Relaxed structures: AlAu on amorphous Al2O3

The learned potential PET-MAD made the oxide and the electrode by melting and quenching. DFT then relaxed the atoms toward forces of 0.1 eV/Å.

A periodic stack of oxide and electrode (Al94Au36O87), relaxed in r2SCAN:
217
Lattice="10.5 0 0 0 10.5 0 0 0 28.3781" pbc="T T T"
Al 2.565 6.045 0.01
O 9.002 2.229 0.245
O 0.93 6.55 0.308
O 4.607 10.008 0.264
Al 1.696 2.835 0.465
O 9.165 5.624 0.498
O 6.583 6.484 0.511
O 8.957 8.149 0.486
Al 8.556 9.952 0.599
O 3.5 2.308 0.741
Al 4.847 1.113 0.786
O 0.307 3.817 1.093
O 2.026 9.254 1.158
Al 5.261 5.573 1.26
O 1.136 1.309 1.427
Al 7.579 7.569 1.446
O 3.632 6.208 1.519
O 7.075 9.198 1.628
Al 0.058 5.469 1.708
Al 9.226 2.165 2.031
O 8.692 0.45 2.084
O 5.939 1.197 2.156
O 7.882 3.294 2.535
O 5.841 4.905 2.741
O 1.251 6.086 2.882
Al 2.208 9.307 2.886
Al 7.049 10.403 2.913
Al 2.941 6.283 3.15
O 7.487 6.876 3.072
Al 1.165 1.139 3.229
Al 7.743 4.992 3.24
Al 6.519 2.426 3.306
O 9.513 5.37 3.28
O 10.34 2.344 3.415
O 2.903 0.33 3.47
O 0.597 9.882 3.489
O 2.946 7.955 3.802
O 7.354 1.14 4.246
O 6.22 9.275 4.219
O 5.21 2.914 4.32
O 3.4 5.051 4.26
Al 0.277 5.993 4.391
Al 5.199 4.737 4.543
Al 6.715 7.573 4.49
O 7.206 4.549 4.866
O 1.577 1.799 4.994
Al 0.229 2.942 5.087
O 5.47 6.488 5.102
Al 0.291 9.328 5.136
O 0.562 7.558 5.196
Al 2.81 0.612 5.261
O 0.906 4.599 5.312
Al 2.675 8.049 5.641
O 1.935 9.655 5.835
Al 5.507 9.918 5.787
O 9.385 10.134 5.821
O 4.438 0.874 5.914
Al 8.029 1.19 5.889
O 9.207 2.628 5.927
O 7.73 7.664 5.929
Al 5.157 2.548 6.073
Al 2.726 4.715 6.079
O 4.396 8.613 6.242
Al 7.917 3.851 6.343
O 4.501 4.183 6.328
O 3.021 6.507 6.489
O 6.829 2.451 6.613
Al 4.775 6.902 6.701
O 6.996 10.31 6.659
Al 8.294 9.137 6.772
O 8.291 5.125 7.393
Al 7.723 6.702 7.524
O 5.972 6.85 8.014
O 8.661 8.117 8.145
Au 1.813 3.147 8.156
Au 0.488 0.528 8.956
Al 2.783 1.22 9.741
Al 9.267 8.905 9.683
Au 4.006 4.228 9.821
Al 5.543 7.157 9.833
Au 8.405 0.807 9.984
Al 1.383 4.828 10.102
Au 4.232 9.4 10.053
Au 9.779 3.342 10.162
Au 2.94 6.877 10.168
Al 1.581 9.152 10.245
Au 5.222 1.597 10.277
Au 0.185 7.083 10.849
Al 6.677 9.691 10.877
Al 7.324 2.883 11.034
Au 7.789 7.391 11.225
Au 6.117 5.184 11.511
Au 1.868 2.77 11.622
Al 8.774 4.941 11.941
Au 1.111 0.183 12.283
Al 3.613 4.476 12.319
Al 9.04 0.851 12.441
Al 3.387 8.896 12.368
Au 5.182 0.064 12.831
Au 5.65 2.883 13.031
Au 0.672 5.023 12.983
Al 9.482 7.25 13.281
Al 3.363 1.766 13.522
Au 4.13 6.685 13.48
Au 1.417 7.816 13.502
Au 7.769 9.288 13.453
Al 6.803 6.626 13.589
Al 0.347 2.566 13.762
Au 8.361 2.886 13.895
Al 10.262 9.717 14.333
Al 6.866 0.934 14.571
Al 5.453 8.705 14.647
Au 3.985 4.159 14.921
Au 8.687 5.559 15.055
Al 1.971 5.897 15.102
Au 1.579 0.875 15.302
Al 2.652 9.011 15.276
Al 6.464 3.812 15.532
Au 4.401 0.311 15.749
Au 5.71 6.389 15.933
Au 1.076 3.69 16.068
Al 9.721 7.676 16.169
Au 8.258 9.903 16.274
Al 9.109 3.245 16.45
Al 3.41 2.448 16.691
Au 1.667 7.657 17.14
Al 6.388 0.958 17.197
Au 3.332 5.394 17.398
Al 7.642 5.59 17.454
Al 4.28 7.804 17.521
Al 0.873 1.703 17.812
Au 10.26 5.61 17.835
Al 2.643 10.127 17.905
Au 10.476 9.765 18.028
Au 6.991 3.211 18.125
Au 6.822 7.635 18.466
Al 8.987 1.511 18.843
Au 5.08 9.852 18.799
Al 4.869 4.291 18.952
Al 9.415 7.621 19.092
Al 7.692 9.873 19.077
Au 2.938 2.57 19.209
Al 1.751 4.927 19.266
Al 8.883 4.152 19.479
Al 5.301 1.716 19.602
Au 0.38 2.864 20.193
O 5.054 5.082 20.666
O 2.128 6.112 20.665
O 9.863 7.421 20.958
O 8.242 4.532 21.19
O 5.825 1.815 21.35
Al 6.662 5.239 21.445
Al 3.655 5.773 21.541
Al 0.807 6.68 21.731
O 7.018 6.908 21.686
Al 6.723 0.28 21.945
Al 9.668 3.864 22.13
Al 8.539 7.793 22.093
O 7.565 9.246 22.171
O 4.337 7.159 22.491
Al 5.933 8.134 22.525
O 0.245 5.227 22.671
O 5.258 9.831 22.759
Al 6.016 2.68 22.873
O 6.19 4.504 23.12
O 2.944 5.126 23.066
O 1.486 7.622 23.072
O 7.302 1.444 23.254
O 9.259 3.284 23.697
O 9.182 7.424 23.728
Al 1.42 4.764 23.936
Al 3.035 6.855 23.872
O 4.793 2.155 24.016
O 6.518 7.486 24.099
Al 4.43 10.196 24.224
Al 5.978 5.81 24.414
O 2.85 0.545 24.52
Al 8.435 2.03 24.492
Al 0.268 7.418 24.622
Al 3.128 2.31 24.678
O 1.577 3.131 24.668
O 3.514 8.619 24.918
O 1.562 6.193 25.017
O 4.372 6.162 25.082
Al 8.035 7.466 25.191
O 0.501 9.168 25.188
O 9.769 1.214 25.422
Al 2.127 9.713 25.438
O 5.426 0.13 25.624
O 8.11 9.256 25.675
O 7.226 2.23 25.799
O 7.107 5.855 25.815
Al 5.488 1.896 25.865
Al 0.387 2.576 25.998
Al 9.662 10.035 26.07
O 3.942 2.779 26.157
O 9.617 7.144 26.189
Al 4.441 7.545 26.152
O 10.127 3.962 26.594
Al 6.615 9.705 26.6
O 5.9 8.162 26.744
O 2.269 9.939 27.138
O 1.278 1.851 27.357
Al 6.745 5.368 27.472
O 3.349 7.421 27.537
O 7.464 0.245 27.749
Al 7.471 2.13 27.663
O 5.629 2.077 27.791
Al 4.084 3.384 27.802
O 7.593 3.93 27.776
O 10.061 10.138 27.809
Al 9.891 6.971 27.916
O 5.095 4.815 28.013
Al 9.371 3.954 28.142
O 2.545 4.324 28.06
Al 1.138 0.245 28.345
Al 3.255 9.051 28.317

A periodic stack of oxide and electrode (Al94Au36O87), relaxed in r2SCAN:
217
Lattice="10.5 0 0 0 10.5 0 0 0 27.9623" pbc="T T T"
O 10.188 1.006 0.163
O 2.428 9.83 0.272
O 7.425 2.631 0.352
O 6.98 7.656 0.401
Al 2.348 7.972 0.561
O 2.61 1.75 0.748
Al 0.664 10.076 0.806
Al 8.531 1.325 0.936
O 4.232 8.018 0.902
O 5.346 3.769 1.2
Al 7.145 4.397 1.182
O 0.435 3.241 1.376
Al 1.562 4.714 1.353
O 2.408 6.388 1.427
O 0.778 8.411 1.511
O 0.011 5.525 1.965
Al 7.325 7.447 2.137
Al 2.792 0.805 2.276
O 6.762 5.813 2.327
Al 9.84 3.974 2.537
O 1.075 0.483 2.598
O 8.839 0.964 2.584
O 8.109 3.863 2.56
Al 0.081 7.179 2.551
Al 4.572 8.438 2.566
Al 4.345 3.624 2.658
O 2.764 4.415 2.791
O 6.294 8.729 2.893
O 8.889 7.607 2.977
Al 2.749 6.162 3.124
O 3.991 1.916 3.154
O 3.586 9.773 3.219
Al 10.225 1.214 3.588
O 4.191 7.013 3.626
O 1.326 6.918 3.803
Al 7.205 4.842 3.94
O 10.291 3.004 3.958
O 5.235 4.28 4.067
O 9.091 5.448 4.531
Al 6.543 9.475 4.535
O 6.35 0.706 4.706
Al 4.699 1.393 4.69
O 6.863 6.479 4.849
Al 8.584 7.165 4.812
Al 3.425 9.368 5.102
O 7.736 3.481 5.176
Al 5.193 6.914 5.173
O 10.049 0.561 5.285
Al 9.486 3.905 5.291
O 5.113 8.716 5.315
O 7.987 8.919 5.255
O 3.465 0.548 5.625
Al 1.177 7.108 5.585
O 10.074 7.84 5.637
Al 4.431 4.044 5.743
Al 7.019 2.054 5.854
O 5.308 2.527 5.928
O 2.359 8.323 5.856
Al 9.515 9.483 5.961
O 2.874 3.202 6.129
O 1.169 5.487 6.101
O 4.457 5.734 6.274
O 10.32 3.183 6.659
Al 1.436 4.032 6.93
Al 10.046 1.377 7.071
Al 3.04 1.591 7.079
O 8.056 1.573 7.189
O 1.339 1.385 7.636
O 9.715 10.078 7.6
Al 4.516 5.853 8.191
Au 6.745 6.779 8.698
Au 4.642 1.008 8.898
Al 7.273 1.477 8.87
Au 5.517 3.6 9.085
Au 2.541 4.339 9.141
Al 9.29 9.237 9.139
Au 9.473 6.699 9.171
Al 1.423 1.952 9.404
Au 6.77 9.558 9.672
Au 3.018 7.09 9.814
Al 4.161 9.313 9.911
Al 0.164 4.482 9.981
Au 9.5 2.203 10.259
Au 0.684 8.343 10.632
Al 6.081 5.324 10.911
Au 2.734 0.733 11.214
Al 7.832 7.476 11.201
Al 0.227 0.155 11.29
Al 7.178 2.872 11.277
Au 8.554 4.964 11.325
Al 8.058 0.277 11.438
Al 2.364 3.433 11.707
Au 5.303 7.644 11.652
Au 1.376 5.827 11.873
Al 2.886 8.684 12.121
Au 4.859 3.373 12.261
Al 3.831 5.712 12.518
Au 9.132 8.857 12.821
Au 10.49 3.573 13.01
Al 9.651 6.271 13.247
Al 4.139 0.637 13.286
Au 6.615 1.262 13.313
Al 1.468 1.51 13.438
Al 6.54 9.123 13.378
Au 1.172 7.917 13.79
Al 9.083 1.584 13.879
Al 6.346 3.915 14.48
Au 3.977 8.71 14.515
Au 0.122 10.353 14.812
Au 3.904 4.431 14.911
Au 7.577 6.138 14.876
Al 1.365 3.886 15.149
Al 9.035 4.126 15.171
Au 3.055 1.721 15.337
Al 2.545 6.461 15.273
Al 9.028 8.281 15.5
Al 5.479 0.395 15.597
Au 0.047 6.176 15.937
Al 5.195 6.393 15.895
Au 6.547 8.563 15.859
Au 7.474 2.201 16.107
Al 1.234 8.649 16.362
Al 9.87 1.226 16.795
Al 5.192 2.949 16.923
Au 10.435 3.566 17.367
Al 7.518 10.468 17.374
Au 3.273 7.753 17.494
Al 2.275 2.798 17.638
Au 3.821 0.865 17.843
Au 9.764 9.388 17.91
Au 3.824 4.757 18.025
Al 1.522 5.694 18.125
Au 5.508 9.407 18.423
Au 5.694 6.693 18.476
Au 7.907 3.036 18.859
Al 1.581 8.777 19.125
Al 7.79 8.222 19.174
Au 10.288 6.965 19.331
Al 5.699 4.18 19.615
Al 10.012 4.452 19.746
Au 7.839 5.685 19.688
Al 3.894 10.494 20.211
O 2.181 9.863 20.471
O 4.6 1.537 20.953
O 7.863 8.614 20.959
O 7.586 0.88 21.121
O 10.04 0.934 21.318
Al 8.826 2.259 21.319
O 10.199 3.599 21.343
O 4.978 4.084 21.332
O 4.991 9.722 21.506
Al 8.817 10.064 21.498
Al 1.095 0.13 21.746
O 2.082 1.773 21.669
Al 5.963 0.722 21.761
Al 7.558 7.005 21.806
Al 3.691 2.733 21.88
O 5.728 6.97 22.047
O 10.375 9.097 21.979
Al 1.103 3.09 22.27
O 2.508 4.176 22.412
Al 5.669 5.249 22.452
Al 4.693 8.323 22.503
O 7.424 5.178 22.57
O 3.025 8.111 22.797
O 8.475 2.54 23.158
O 8.419 10.049 23.337
O 6.183 1.245 23.414
O 8.196 7.509 23.436
Al 9.578 8.648 23.481
O 1.397 10.465 23.613
O 4.057 2.682 23.716
Al 8.361 4.232 23.703
Al 3.374 4.292 23.949
O 0.832 2.662 23.998
Al 1.955 8.77 23.962
O 4.921 5.173 24.085
O 5.525 8.778 24.078
Al 7.926 1.061 24.177
O 9.804 4.865 24.49
O 0.373 8.089 24.555
Al 7.064 8.106 24.684
Al 5.231 1.852 24.844
Al 0.783 1.096 24.862
Al 0.663 4.001 25.119
O 2.266 4.821 25.21
O 9.553 0.763 25.295
O 7.499 4.323 25.263
Al 4.395 9.418 25.302
O 2.835 8.803 25.437
O 4.136 0.634 25.62
O 6.813 1.024 25.684
Al 5.846 5.032 25.692
O 6.625 6.762 25.824
O 8.174 8.742 25.941
O 5.265 3.292 26.185
Al 8.959 4.725 26.333
Al 0.363 7.684 26.295
O 1.688 1.489 26.365
O 10.338 3.573 26.633
O 9.582 6.49 26.597
O 5.427 9.052 26.698
Al 9.141 10.179 26.66
Al 2.795 5.523 26.809
O 4.54 5.961 26.867
O 1.836 7.024 27.035
Al 7.97 7.067 27.013
Al 6.31 0.051 27.086
O 10.486 9.173 27.181
Al 3.173 0.781 27.266
Al 5.333 7.479 27.537
O 7.787 5.219 27.683
Al 0.985 2.504 27.8
Al 5.692 2.646 27.811
O 2.172 4.206 27.759
O 5.056 1.007 27.941
O 7.86 10.471 27.92

A periodic stack of oxide and electrode (Al94Au36O87), relaxed in r2SCAN:
217
Lattice="10.5 0 0 0 10.5 0 0 0 28.5076" pbc="T T T"
O 0.217 0.077 0.105
O 8.553 8.437 0.08
O 6.21 0.243 0.442
O 5.958 7.582 0.414
O 8.344 1.913 0.496
Al 6.736 6.043 0.683
Al 6.857 9.034 0.729
Al 9.639 7.212 0.866
Al 9.842 1.173 1.04
Al 3.735 6.12 1.386
Al 2.418 1.508 1.501
O 5.36 5.238 1.569
Al 2.079 8.712 1.58
O 8.221 6.423 1.703
O 0.631 7.589 1.833
Al 7.225 1.033 1.867
O 0.69 1.888 2.031
O 3.311 2.831 2.068
O 2.428 5.311 2.237
O 3.461 7.733 2.281
O 2.433 10.366 2.286
O 6.307 2.404 2.379
O 6.992 9.666 2.447
O 8.961 0.793 2.583
Al 5.72 3.947 2.88
Al 1.192 6.179 3.182
Al 2.764 3.803 3.375
Al 8.326 6.026 3.417
O 10.028 5.557 3.486
Al 10.291 1.383 3.557
O 7.142 4.706 3.807
Al 2.447 0.311 4.043
O 4.365 4.401 3.99
Al 3.68 7.877 4.136
Al 6.924 8.998 4.077
O 8.151 7.636 4.209
O 2.755 2.007 4.448
O 1.574 4.656 4.418
O 1.81 7.402 4.351
O 5.521 7.944 4.371
O 0.709 0.119 4.477
O 9.87 2.716 4.573
O 3.473 9.584 4.74
Al 10.4 4.414 4.912
O 6.967 10.257 5.447
O 5.452 2.504 5.585
Al 7.284 4.404 5.621
Al 4.277 5.029 5.633
O 8.805 5.45 5.687
O 3.817 6.75 5.677
Al 3.749 2.262 5.922
Al 8.689 7.259 5.885
Al 6.695 1.446 6.131
Al 5.553 7.298 6.103
Al 1.42 7.471 6.098
O 10.186 8.162 6.055
Al 0.304 9.89 6.125
O 5.933 5.45 6.173
O 7.904 2.808 6.275
Al 9.652 2.352 6.389
O 3.249 3.906 6.527
O 0.273 3.713 6.624
Al 3.517 9.748 6.575
O 7.234 7.85 6.675
O 1.856 9.099 6.706
O 9.876 0.69 6.752
O 3.481 0.904 6.915
O 4.958 8.811 7.016
O 1.419 6.166 7.285
Al 6.629 9.457 7.284
Al 1.739 4.35 7.417
O 6.505 0.7 7.755
Al 0.941 6.29 9.107
Al 6.461 1.443 9.409
Au 8.917 6.175 9.411
Au 9.806 3.41 9.538
Au 5.103 3.634 9.486
Au 9.017 0.711 9.689
Au 7.533 8.798 9.784
Au 2.196 4.117 9.881
Au 6.143 6.337 9.949
Au 2.184 10.183 9.853
Au 10.498 8.46 10.004
Au 4.618 8.56 10.194
Al 3.481 1.826 10.265
Al 7.481 4.109 10.324
Al 0.751 1.616 10.723
Al 4.031 5.427 11.223
Au 2.284 7.239 11.222
Au 5.358 0.509 11.519
Al 7.849 0.159 11.808
Au 0.251 5.147 11.806
Al 8.449 6.526 11.935
Au 7.389 2.607 12.425
Al 2.143 3.49 12.43
Al 1.172 9.318 12.501
Au 2.622 0.95 12.628
Au 6.447 5.271 12.638
Au 9.165 8.737 12.71
Al 3.907 9.155 12.662
Au 10.159 0.982 13.249
Al 4.793 2.231 13.399
Al 9.729 3.486 13.503
Au 3.97 4.674 13.778
Al 0.145 6.669 13.772
Au 6.257 9.53 13.83
Al 5.28 7.104 14.003
Au 2.656 7.431 14.089
Al 7.928 0.94 14.564
Al 7.494 5.323 14.925
Au 2.549 2.523 14.994
Al 8.205 8.284 15.056
Au 0.227 8.843 15.167
Au 6.432 3.005 15.297
Al 2.027 5.058 15.42
Au 4.586 0.698 15.575
Au 9.915 5.081 15.617
Al 0.474 0.987 15.655
Al 3.003 9.228 15.956
Al 4.989 4.915 16.211
Au 6.309 7.187 16.426
Al 8.819 2.772 16.52
Al 6.398 9.8 16.602
Au 8.85 10.418 16.842
Au 3.363 6.863 16.882
Al 0.747 7.083 17.078
Au 0.863 3.021 17.157
Al 2.72 1.262 17.467
Al 5.214 2.526 17.623
Al 8.478 6.492 17.557
Au 1.132 9.708 17.698
Al 2.169 4.832 18.31
Au 7.405 4.012 18.386
Al 7.489 1.285 18.487
Al 9.915 4.585 18.455
Au 4.891 0.165 18.568
Al 4.96 8.082 18.619
Au 4.616 4.685 18.793
Au 7.497 8.426 18.986
Al 9.998 8.785 19.329
Al 2.808 9.319 19.473
Al 6.511 6.075 19.747
Au 0.584 6.566 19.78
Al 3.228 6.522 19.965
O 8.189 1.057 20.09
Al 8.199 9.817 21.038
O 10.04 9.791 21.029
O 2.464 9.579 21.348
Al 7.899 1.993 21.528
O 6.819 5.99 21.541
O 6.742 3.288 21.844
O 3.342 6.499 21.792
O 1.351 1.671 21.888
Al 0.934 10.349 21.945
Al 9.75 7.368 22.01
O 4.708 1.294 22.113
O 9.18 3.074 22.096
O 5.24 8.738 22.061
Al 3.446 8.275 22.171
O 8.167 8.307 22.231
O 7.323 0.409 22.259
Al 3.043 1.841 22.425
O 3.678 3.53 22.372
Al 6.569 7.516 22.441
Al 7.866 4.66 22.458
O 9.291 5.735 22.624
Al 5.669 10.396 22.629
Al 5.326 2.927 22.749
Al 0.313 2.957 22.708
Al 2.919 5.075 22.838
O 1.184 4.542 22.944
O 0.36 7.405 23.584
O 0.764 10.077 23.66
Al 0.075 5.681 23.855
O 3.026 8.214 23.869
O 2.899 1.308 24.101
O 7.365 4.735 24.108
O 5.941 7.18 24.106
O 5.296 10.304 24.313
O 0.275 2.369 24.358
O 3.542 5.5 24.36
O 5.516 2.589 24.46
Al 4.159 7.06 24.712
Al 1.307 8.515 24.73
Al 1.323 0.839 24.861
Al 4.399 1.258 25.083
Al 6.83 5.985 25.152
O 10.41 5.062 25.488
O 1.907 9.886 25.837
Al 5.583 9.442 25.85
Al 0.188 3.25 25.966
Al 5.327 3.608 25.974
O 8.2 6.659 26.132
O 1.886 7.149 26.127
O 3.812 2.734 26.166
O 5.633 5.271 26.173
O 4.476 8.06 26.187
O 10.208 8.812 26.322
O 7.172 9.246 26.373
O 1.107 1.713 26.484
O 4.765 0.328 26.586
Al 8.575 8.36 26.737
O 9.124 3.451 26.817
Al 9.085 5.303 26.92
Al 2.473 2.554 27.215
O 1.518 4.044 27.189
Al 1.448 5.809 27.273
Al 3.116 7.809 27.257
Al 0.899 9.726 27.293
O 6.117 2.665 27.383
Al 7.755 3.132 27.912
Al 5.097 1.26 28.011
O 10.292 6.144 28.03
O 7.676 4.904 28.176
O 2.999 6.321 28.256
O 2.234 8.907 28.323
O 3.265 1.51 28.427

A periodic stack of oxide and electrode (Al94Au36O87), relaxed in r2SCAN:
217
Lattice="10.5 0 0 0 10.5 0 0 0 28.0984" pbc="T T T"
O 8.09 0.042 0.23
O 7.873 2.685 0.343
Al 4.758 4.807 0.443
Al 7.519 6.699 0.623
O 5.164 3.036 0.679
O 5.749 6.193 0.732
O 3.026 4.985 0.916
O 4.422 0.385 1.027
O 3.652 8.146 1.018
Al 2.061 7.217 1.228
Al 2.795 9.812 1.205
O 0.558 6.052 1.3
Al 0.589 1.763 1.354
Al 6.742 2.838 1.636
O 6.903 8.228 1.588
O 1.434 3.183 1.829
Al 8.344 0.315 1.921
O 1.991 0.782 1.921
Al 5.199 7.697 1.907
O 1.375 8.755 1.932
O 8.243 6.307 2.277
O 6.8 1.141 2.415
O 9.683 1.45 2.391
Al 2.007 4.769 2.485
Al 5.196 0.408 2.627
O 9.112 9.387 2.576
Al 9.92 5.922 2.696
O 6.595 4.099 2.772
O 2.587 6.474 2.851
Al 8.079 8.015 2.947
O 5.042 9.227 3.043
Al 2.569 2.141 3.071
Al 0.343 8.788 3.434
O 3.165 3.809 3.487
O 5.34 6.79 3.507
O 4.138 1.358 3.675
O 0.448 4.871 3.67
O 9.711 7.346 3.812
Al 6.354 5.359 3.932
Al 10.176 1.177 4.061
O 1.28 1.891 4.301
Al 2.958 7.038 4.486
O 7.365 8.107 4.617
Al 5.604 8.593 4.616
O 0.108 10.078 4.595
O 1.503 8.007 4.722
O 8.656 1.036 4.989
Al 3.706 4.183 5.129
O 7.695 5.479 5.224
O 5.371 4.648 5.276
Al 0.826 4.928 5.42
O 2.561 5.527 5.444
Al 8.72 7.004 5.437
O 5.766 10.34 5.364
Al 4.516 1.308 5.484
O 4.086 8.107 5.484
Al 7.144 0.856 5.885
Al 1.813 1.753 6.02
O 6.126 2.268 5.972
O 3.384 2.69 5.971
O 3.064 0.318 6.135
O 10.32 6.18 6.133
Al 0.62 7.765 6.239
Al 9.567 10.28 6.151
Al 6.79 4.022 6.299
O 9.507 8.496 6.346
O 0.764 3.439 6.351
O 0.245 1.045 6.728
Al 3.352 9.189 6.748
O 8.39 3.399 7.146
O 8.073 0.188 7.255
Al 10.019 2.616 7.319
O 1.844 8.358 7.34
Au 5.659 4.783 8.578
Al 7.944 3.624 8.942
Al 7.933 0.481 9.02
Al 5.674 7.262 8.978
Au 4.407 9.402 9.019
Al 2.043 8.217 9.133
Au 1.646 3.541 9.252
Au 7.99 6.203 9.416
Au 9.875 1.953 9.673
Au 6.023 2.15 9.769
Au 3.41 6.169 9.786
Au 10.097 7.854 9.889
Al 0.834 5.695 10.205
Au 7.425 8.866 10.249
Au 3.244 1.296 10.348
Al 3.962 3.7 10.271
Au 1.214 9.922 10.817
Al 5.721 0.037 11.104
Au 9.246 4.409 11.266
Al 1.188 2.98 11.681
Au 5.285 7.691 11.7
Al 9.307 9.815 11.662
Al 6.995 5.789 11.782
Al 7.335 2.636 11.885
Al 2.597 7.627 11.914
Au 9.593 1.744 12.425
Au 5.3 3.916 12.405
Au 2.558 5.06 12.401
Au 3.538 9.949 12.459
Al 0.215 5.919 12.923
Al 1.215 0.549 13.18
Au 7.302 0.239 13.297
Au 3.151 2.229 13.305
Au 0.454 8.494 13.396
Al 8.227 8.124 13.53
Al 4.723 6.261 13.664
Au 8.451 5.503 13.933
Al 5.475 9.149 13.886
Al 5.479 1.755 14.392
Al 3.319 4.215 14.828
Au 2.135 6.546 14.839
Al 2.83 9.166 14.897
Au 5.97 4.354 15.062
Au 10.302 1.953 15.172
Al 2.4 1.468 15.587
Al 10.164 6.58 15.583
Al 0.314 10.007 15.637
Al 8.412 3.62 15.702
Al 8.074 0.784 15.782
Au 4.721 7.682 15.81
Al 7.072 6.676 15.869
Au 8.751 8.692 16.125
Au 4.551 0.408 16.555
Al 1.842 5.277 17.07
Al 6.081 2.431 17.158
Au 3.368 3.189 17.174
Al 6.515 9.387 17.166
Au 9.937 4.843 17.415
Al 0.754 2.583 17.469
Al 4.594 5.439 17.561
Au 7.059 4.766 17.733
Au 1.812 10.374 17.754
Al 0.349 8.272 17.97
Au 8.632 2.252 18.171
Au 2.754 7.281 18.234
Au 5.97 7.359 18.561
Al 4.184 9.323 18.678
Al 8.475 6.469 18.879
Al 10.186 0.46 19.071
Au 8.472 9.059 19.054
Au 4.867 1.161 19.341
Al 7.285 0.8 19.779
O 9.215 6.154 20.495
O 0.034 0.555 20.906
Al 9.693 7.84 21.015
O 7.765 1.614 21.404
O 0.928 8.165 21.438
O 2.893 0.007 21.481
Al 1.26 9.925 21.546
Al 9.293 4.874 21.744
Al 3.75 1.534 21.821
Al 9.479 1.588 21.89
O 10.144 3.241 21.87
O 7.542 4.351 21.942
O 5.033 2.854 21.971
O 0.749 5.568 22.194
Al 6.743 2.833 22.296
O 2.626 2.985 22.304
O 8.769 8.485 22.277
O 6.12 7.192 22.378
Al 1.172 3.888 22.605
Al 1.904 6.962 22.599
O 3.299 5.647 22.8
O 3.363 8.094 22.831
Al 4.081 4.038 22.945
Al 7.265 8.412 23.098
Al 7.155 5.817 23.158
O 8.962 5.685 23.294
Al 4.6 6.83 23.31
O 1.315 10.139 23.321
Al 3.119 9.763 23.42
O 4.078 0.777 23.523
O 9.36 0.952 23.582
O 5.623 4.993 23.591
O 6.738 9.923 23.671
O 6.65 2.109 24.009
Al 7.694 0.68 24.288
O 0.701 4.186 24.29
Al 10.412 5.854 24.268
O 1.119 7.191 24.324
Al 0.267 0.328 24.508
O 7.361 7.251 24.461
Al 4.952 1.791 24.663
O 4.212 3.382 24.653
O 4.784 6.716 25.159
O 3.073 9.167 25.181
O 0.942 1.72 25.408
Al 5.051 4.893 25.4
Al 0.249 3.339 25.747
Al 1.526 8.263 25.775
O 9.727 5.71 25.879
Al 6.394 7.237 25.918
O 0.539 9.781 25.909
O 8.033 0.398 25.997
O 9.039 3.081 26.169
O 6.688 5.213 26.17
O 4.768 1.023 26.302
Al 4.144 9.778 26.433
O 5.711 8.997 26.534
Al 8.34 4.717 26.573
Al 1.396 0.753 26.88
O 4.098 4.579 26.89
O 0.939 4.314 27.095
Al 7.376 9.513 27.101
O 7.659 7.738 27.191
Al 8.665 1.581 27.338
O 1.328 7.252 27.287
O 2.647 2.206 27.53
Al 0.062 5.91 27.548
O 2.649 10.09 27.5
Al 2.546 3.976 27.606
O 10.494 1.33 27.859
Al 4.299 1.699 27.935
O 8.794 5.52 28.082
